Relaxed surfaces of FeCo4Al (P3m1)

Miller indices refer to the conventional cell with roughly a = 4.0 Å, c = 4.9 Å. A slab's termination, or an adsorbate's site, needn't be the most stable one. Unless it was free, the lattice is the bulk crystal's, which may come from another functional.

A (01-12) slab (6 Al, 24 Co and 6 Fe atoms, net moment 58.3 μB), relaxed in r2SCAN with the first 12 atoms held:
36
Lattice="4.008 0 0 0 8.4986 0 0 0 24.2079" pbc="T T F"
Co 0 1.412 11.114
Fe 2.004 2.852 11.081
Co 0 4.233 11.131
Al 2.004 5.664 11.111
Co 0 7.106 11.075
Co 2.004 8.493 11.115
Al 0 0 13.113
Co 2.004 1.442 13.077
Co 0 2.83 13.117
Co 2.004 4.248 13.116
Fe 0 5.687 13.083
Co 2.004 7.068 13.133
Al 2.004 0.032 6.985
Co 0 1.495 7.133
Fe 2.004 5.664 7.087
Co 2.004 2.823 7.216
Co 0 4.235 7.173
Co 0 7.038 7.183
Fe 0 0.029 9.041
Co 2.004 1.366 9.149
Al 0 2.822 9.123
Co 2.004 4.298 9.087
Co 0 5.658 9.087
Co 2.004 7.08 9.091
Fe 2.004 0.018 15.101
Co 0 1.42 15.114
Al 2.004 2.828 15.123
Co 0 4.288 15.092
Co 0 7.038 15.103
Co 2.004 5.666 15.165
Co 2.004 7.168 17.019
Co 0 8.481 17.023
Co 2.004 1.359 17.086
Fe 0 2.824 17.059
Co 2.004 4.254 17.06
Al 0 5.695 17.251

A (11-20) slab (6 Al, 24 Co and 6 Fe atoms, net moment 58.1 μB), relaxed in r2SCAN:
36
Lattice="4.9024 0 0 0 6.9421 0 0 0 24.1601" pbc="T T F"
Al 1.643 2.322 6.961
Fe 0.026 0.01 7.097
Co 0.761 4.647 7.108
Co 2.48 6.912 7.148
Co 4.088 2.344 7.174
Co 3.221 4.618 7.161
Co 3.246 1.163 9.038
Co 0.794 1.158 9.063
Co 2.49 3.448 9.104
Fe 0.041 3.477 9.062
Al 1.628 5.769 9.084
Co 4.081 5.798 9.095
Fe 0.038 0.005 11.073
Co 2.502 0.001 11.075
Al 1.623 2.307 11.085
Co 4.073 2.311 11.086
Co 0.782 4.624 11.082
Co 3.252 4.622 11.081
Co 0.782 1.153 13.078
Co 3.252 1.151 13.079
Fe 0.038 3.476 13.087
Co 2.502 3.472 13.085
Al 1.623 5.778 13.075
Co 4.073 5.782 13.074
Fe 0.041 0.006 15.098
Al 1.628 2.298 15.076
Co 4.081 2.327 15.065
Co 0.794 4.629 15.097
Co 3.246 4.634 15.122
Co 2.49 6.919 15.056
Co 3.221 1.147 17
Co 2.48 3.441 17.012
Co 4.088 5.816 16.986
Co 0.761 1.176 17.052
Fe 0.026 3.481 17.063
Al 1.643 5.793 17.2

A (21-30) slab (8 Al, 32 Co and 8 Fe atoms, net moment 77.4 μB), relaxed in r2SCAN with the first 20 atoms held:
48
Lattice="4.9024 0 0 0 10.6042 0 0 0 24.1982" pbc="T T F"
Co 0.784 5.302 10.131
Co 3.255 5.302 10.131
Al 1.626 3.03 10.568
Co 4.074 3.03 10.568
Fe 0.029 0.757 11.006
Co 2.488 0.757 11.006
Co 0.784 9.089 11.443
Co 3.255 9.089 11.443
Al 1.626 6.817 11.88
Co 4.074 6.817 11.88
Fe 0.029 4.545 12.318
Co 2.488 4.545 12.318
Co 0.784 2.272 12.755
Co 3.255 2.272 12.755
Al 1.626 0 13.192
Co 4.074 0 13.192
Fe 0.029 8.332 13.63
Co 2.488 8.332 13.63
Co 0.784 6.06 14.067
Co 3.255 6.06 14.067
Co 2.398 10.593 7.207
Fe 4.806 10.583 7.194
Co 3.17 8.35 7.609
Co 0.727 8.367 7.551
Al 1.624 6.049 7.847
Co 4.067 6.111 8.062
Fe 0.031 3.807 8.386
Co 2.499 3.771 8.466
Co 3.255 1.557 8.742
Co 0.784 1.535 8.773
Al 1.606 9.842 9.3
Co 4.063 9.852 9.292
Fe 0.03 7.576 9.689
Co 2.479 7.558 9.731
Al 1.636 3.778 14.493
Co 4.091 3.804 14.479
Fe 0.063 1.527 14.927
Co 2.521 1.526 14.876
Co 0.746 9.839 15.393
Co 3.199 9.827 15.446
Co 4.056 7.598 15.689
Al 1.619 7.591 15.918
Fe 0.037 5.318 16.228
Co 2.479 5.272 16.165
Co 3.232 3.025 16.595
Co 0.774 3.058 16.64
Co 4.14 0.798 16.938
Al 1.702 0.801 17.077

A (21-30) slab (8 Al, 32 Co and 8 Fe atoms, net moment 77.5 μB), relaxed in r2SCAN with the first 20 atoms held:
48
Lattice="4.9024 0 0 0 10.6042 0 0 0 24.1982" pbc="T T F"
Fe 0.029 4.545 10.131
Co 2.488 4.545 10.131
Co 0.784 2.272 10.568
Co 3.255 2.272 10.568
Al 1.626 0 11.006
Co 4.074 0 11.006
Fe 0.029 8.332 11.443
Co 2.488 8.332 11.443
Co 0.784 6.06 11.88
Co 3.255 6.06 11.88
Al 1.626 3.787 12.318
Co 4.074 3.787 12.318
Fe 0.029 1.515 12.755
Co 2.488 1.515 12.755
Co 0.784 9.847 13.192
Co 3.255 9.847 13.192
Al 1.626 7.574 13.63
Co 4.074 7.574 13.63
Fe 0.029 5.302 14.067
Co 2.488 5.302 14.067
Al 1.525 9.838 7.079
Co 3.97 9.816 7.261
Fe 0.009 7.559 7.535
Co 2.452 7.564 7.596
Co 0.748 5.324 7.982
Co 3.212 5.32 8.013
Al 1.634 3.016 8.285
Co 4.079 3.076 8.506
Fe 0.09 0.813 8.759
Co 2.539 0.752 8.834
Co 0.734 9.08 9.276
Co 3.194 9.086 9.272
Al 1.608 6.806 9.706
Co 4.062 6.825 9.711
Co 0.803 3.035 14.504
Co 3.255 3.054 14.52
Al 1.652 0.74 14.914
Co 4.107 0.774 14.896
Co 2.446 9.051 15.437
Fe 4.902 9.077 15.411
Co 0.764 6.823 15.788
Co 3.212 6.796 15.75
Co 4.091 4.552 16.139
Al 1.643 4.574 16.363
Co 2.521 2.244 16.597
Fe 0.076 2.282 16.653
Co 3.3 0.067 16.935
Co 0.832 0.035 17.05

A (22-41) slab (11 Al, 44 Co and 11 Fe atoms, net moment 106.9 μB), relaxed in r2SCAN with the first 26 atoms held:
66
Lattice="6.9421 0 0 3.471 10.0075 0 0 0 24.7672" pbc="T T F"
Al 8.099 5.995 10.335
Co 3.471 6.839 10.508
Co 5.785 7.591 10.661
Co 8.099 8.393 10.825
Fe 3.471 9.233 10.997
Co 5.785 9.973 11.148
Al 4.628 0.791 11.317
Co 6.942 1.635 11.489
Co 2.314 2.387 11.643
Co 4.628 3.189 11.807
Fe 6.942 4.028 11.979
Co 2.314 4.769 12.13
Al 4.628 5.594 12.298
Co 6.942 6.438 12.471
Co 9.256 7.19 12.625
Co 4.628 7.992 12.789
Fe 6.942 8.832 12.96
Co 9.256 9.572 13.112
Al 1.157 0.389 13.28
Co 3.471 1.233 13.453
Co 5.785 1.985 13.606
Co 1.157 2.788 13.77
Fe 3.471 3.627 13.942
Co 5.785 4.368 14.093
Al 8.099 5.192 14.262
Co 3.471 6.036 14.434
Fe 10.289 9.954 7.245
Co 2.182 0.813 7.308
Al 4.555 1.555 7.332
Co 6.899 2.332 7.661
Co 2.273 3.142 7.802
Co 4.584 3.957 7.99
Fe 6.91 4.794 8.069
Co 2.279 5.543 8.225
Al 4.615 6.416 8.26
Co 6.976 7.238 8.617
Co 9.261 7.94 8.678
Co 4.632 8.785 8.889
Fe 6.956 9.631 8.944
Co 5.761 0.365 9.218
Al 1.149 1.18 9.405
Co 3.464 2.019 9.557
Co 5.75 2.784 9.663
Co 8.064 3.589 9.86
Fe 3.445 4.434 9.997
Co 5.772 5.175 10.153
Co 5.779 6.768 14.625
Co 8.084 7.606 14.739
Fe 3.473 8.438 14.93
Co 5.795 9.176 15.07
Al 8.124 9.999 15.236
Co 6.969 0.853 15.364
Co 2.327 1.606 15.576
Co 4.606 2.388 15.712
Fe 6.902 3.251 15.929
Co 2.258 3.971 16.071
Al 4.617 4.781 16.333
Co 6.973 5.664 16.34
Co 2.315 6.387 16.469
Co 4.612 7.233 16.612
Fe 6.941 8.073 16.866
Co 9.273 8.751 16.995
Co 3.528 0.531 17.281
Al 4.66 9.595 17.284
Co 5.918 1.132 17.368
Co 1.273 2.025 17.522

A (10-10) slab (3 Al, 12 Co and 3 Fe atoms, net moment 29.3 μB), relaxed in r2SCAN with the first 6 atoms held:
18
Lattice="4.008 0 0 0 4.9024 0 0 0 23.3961" pbc="T T F"
Fe 2.004 0.029 10.541
Co 2.004 2.488 10.541
Co 0 0.784 11.698
Co 0 3.255 11.698
Al 2.004 1.626 12.855
Co 2.004 4.074 12.855
Co 0 2.407 7.205
Fe 0 4.803 7.181
Co 2.004 3.216 8.145
Co 2.004 0.754 8.175
Al 0 1.603 9.42
Co 0 4.059 9.402
Fe 0 0.048 13.99
Co 0 2.509 13.966
Co 2.004 0.759 15.179
Co 2.004 3.211 15.232
Co 0 4.114 16.142
Al 0 1.683 16.258

A (10-11) slab (4 Al, 16 Co and 4 Fe atoms, net moment 39.8 μB), relaxed in r2SCAN with the first 12 atoms held:
24
Lattice="4.008 0 0 2.004 6.0068 0 0 0 24.0837" pbc="T T F"
Co 2.004 1.988 9.903
Fe 4.008 4.024 9.927
Al 2.004 5.997 9.906
Co 2.004 0.025 11.348
Co 4.008 1.988 11.32
Co 2.004 3.973 11.308
Al 4.008 3.991 12.739
Co 2.004 5.989 12.736
Fe 2.004 2.019 12.76
Co 4.008 1.967 14.141
Co 2.004 4.026 14.181
Co 4.008 5.989 14.153
Al 2.004 2.026 7.055
Fe 2.004 5.898 7.14
Co 4.008 4.116 7.18
Co 2.004 0.026 8.461
Co 4.008 1.993 8.48
Co 2.004 3.967 8.512
Fe 4.008 0.01 15.607
Al 2.004 2.009 15.581
Co 4.008 3.982 15.695
Co 2.004 4.063 16.937
Co 4.008 5.992 16.94
Co 4.008 1.883 17.034

A (02-23) slab (9 Al, 36 Co and 9 Fe atoms, net moment 86.8 μB), relaxed in r2SCAN with the first 20 atoms held:
54
Lattice="4.008 0 0 -2.004 14.3027 0 0 0 24.6783" pbc="T T F"
Co 0 9.532 10.47
Fe 2.004 10.962 10.639
Co 0 12.322 10.882
Al 2.004 13.742 11.062
Co 2.004 0.872 11.228
Co 0 2.24 11.463
Co 2.004 3.644 11.66
Fe 0 5.074 11.829
Co 2.004 6.434 12.072
Al 0 7.854 12.252
Co 2.004 9.287 12.418
Co 0 10.655 12.652
Co 2.004 12.059 12.849
Fe 0 13.489 13.019
Co 0 0.546 13.262
Al 2.004 1.966 13.442
Co 0 3.399 13.608
Co 2.004 4.767 13.842
Co 0 6.171 14.039
Fe 2.004 7.601 14.208
Fe 0 0.124 7.215
Al 0 2.899 7.399
Co 2.004 1.413 7.451
Co 2.004 4.292 7.746
Co 0 5.606 7.999
Co 2.004 6.998 8.156
Fe 0 8.427 8.279
Co 2.004 9.763 8.58
Al 0 11.239 8.578
Co 2.004 12.667 8.898
Co 0 13.943 8.99
Co 0 1.148 9.299
Fe 2.004 2.58 9.456
Co 0 3.892 9.722
Al 2.004 5.328 9.893
Co 0 6.785 10.065
Co 2.004 8.127 10.254
Co 0 8.986 14.431
Al 2.004 10.364 14.627
Co 0 11.8 14.803
Co 2.004 13.151 15.041
Co 2.004 0.2 15.17
Fe 0 1.71 15.404
Co 2.004 3.112 15.654
Al 0 4.526 15.929
Co 2.004 6.012 15.908
Co 0 7.304 16.134
Co 2.004 8.648 16.368
Fe 0 10.089 16.56
Co 2.004 11.496 16.738
Co 0 0.007 17.069
Al 0 12.866 17.136
Co 2.004 1.307 17.227
Co 0 2.538 17.554

A (12-32) slab (9 Al, 36 Co and 9 Fe atoms, net moment 88.2 μB), relaxed in r2SCAN with the first 18 atoms held:
54
Lattice="6.3323 0 0 1.2585 9.3116 0 0 0 23.4261" pbc="T T F"
Co 3.194 2.603 10.54
Fe 3.817 7.256 10.544
Co 5.057 1.03 10.564
Al 1.259 4.136 10.561
Co 5.671 5.678 10.573
Co 1.886 8.791 10.563
Fe 1.291 1.566 11.7
Co 5.691 3.101 11.719
Co 3.788 4.652 11.72
Co 1.926 6.225 11.697
Al 6.323 7.758 11.718
Co 4.403 9.3 11.729
Co 5.731 0.535 12.853
Al 3.796 2.068 12.874
Co 1.876 3.61 12.886
Fe 6.354 5.188 12.857
Co 4.423 6.723 12.876
Co 2.52 8.274 12.877
Al 6.417 2.552 7.113
Co 2.052 1.032 7.176
Co 4.352 3.944 7.232
Fe 2.561 5.639 7.181
Co 7.041 7.283 7.246
Co 5.113 8.751 7.285
Al 5.052 6.178 8.134
Fe 0.04 0.055 8.159
Co 2.459 3.08 8.211
Co 0.679 4.668 8.242
Co 3.134 7.758 8.227
Co 4.425 1.574 8.265
Al 2.539 0.512 9.43
Fe 5.092 3.64 9.398
Co 3.17 5.186 9.411
Co 1.248 6.723 9.402
Co 5.746 8.269 9.429
Co 0.592 2.047 9.456
Co 1.851 1.033 13.99
Co 6.306 2.581 14.038
Co 4.469 4.16 13.964
Al 2.522 5.687 13.997
Co 6.945 7.25 14.034
Fe 5.073 8.815 14.017
Co 4.434 1.552 15.215
Fe 2.588 3.152 15.202
Co 6.949 4.664 15.174
Co 3.175 7.749 15.205
Co 5.034 6.163 15.263
Al 7.577 9.293 15.32
Co 2.473 0.579 16.161
Co 0.669 2.217 16.179
Co 3.137 5.245 16.248
Fe 1.171 6.74 16.215
Co 5.498 8.235 16.22
Al 5.018 3.69 16.333

A (31-40) slab (11 Al, 44 Co and 11 Fe atoms, net moment 106.6 μB), relaxed in r2SCAN with the first 26 atoms held:
66
Lattice="4.9024 0 0 0 14.4511 0 0 0 24.4088" pbc="T T F"
Al 1.626 3.335 10.279
Co 4.074 3.335 10.279
Co 0.784 9.449 10.6
Co 3.255 9.449 10.6
Fe 0.029 1.112 10.921
Co 2.488 1.112 10.921
Al 1.626 7.226 11.242
Co 4.074 7.226 11.242
Co 0.784 13.34 11.563
Co 3.255 13.34 11.563
Fe 0.029 5.002 11.883
Co 2.488 5.002 11.883
Al 1.626 11.116 12.204
Co 4.074 11.116 12.204
Co 0.784 2.779 12.525
Co 3.255 2.779 12.525
Fe 0.029 8.893 12.846
Co 2.488 8.893 12.846
Al 1.626 0.556 13.167
Co 4.074 0.556 13.167
Co 0.784 6.67 13.488
Co 3.255 6.67 13.488
Fe 0.029 12.784 13.809
Co 2.488 12.784 13.809
Al 1.626 4.447 14.13
Co 4.074 4.447 14.13
Co 2.4 0.004 7.21
Fe 4.812 14.433 7.191
Al 1.526 6.102 7.394
Co 3.969 6.088 7.581
Co 0.725 12.265 7.754
Co 3.172 12.26 7.802
Fe 0.028 3.866 8.039
Co 2.488 3.875 8.117
Al 1.631 9.986 8.264
Co 4.075 10.064 8.478
Co 0.781 1.672 8.634
Co 3.25 1.701 8.592
Fe 0.089 7.834 8.926
Co 2.541 7.775 9.01
Al 1.609 13.889 9.362
Co 4.066 13.903 9.35
Co 0.737 5.554 9.65
Co 3.195 5.554 9.652
Fe 0.03 11.675 9.953
Co 2.481 11.659 9.994
Co 0.794 10.566 14.452
Co 3.251 10.585 14.461
Co 2.513 2.232 14.712
Fe 0.061 2.237 14.763
Co 4.105 8.351 15.047
Al 1.65 8.316 15.066
Co 0.747 14.446 15.426
Co 3.199 14.437 15.481
Fe 0.004 6.108 15.768
Co 2.451 6.083 15.795
Co 4.062 12.25 15.931
Al 1.622 12.266 16.158
Co 3.234 3.865 16.3
Co 0.784 3.903 16.351
Co 2.508 9.974 16.593
Fe 0.074 10.018 16.66
Co 4.138 1.676 16.829
Al 1.702 1.683 16.969
Co 3.297 7.839 17.142
Co 0.831 7.814 17.256
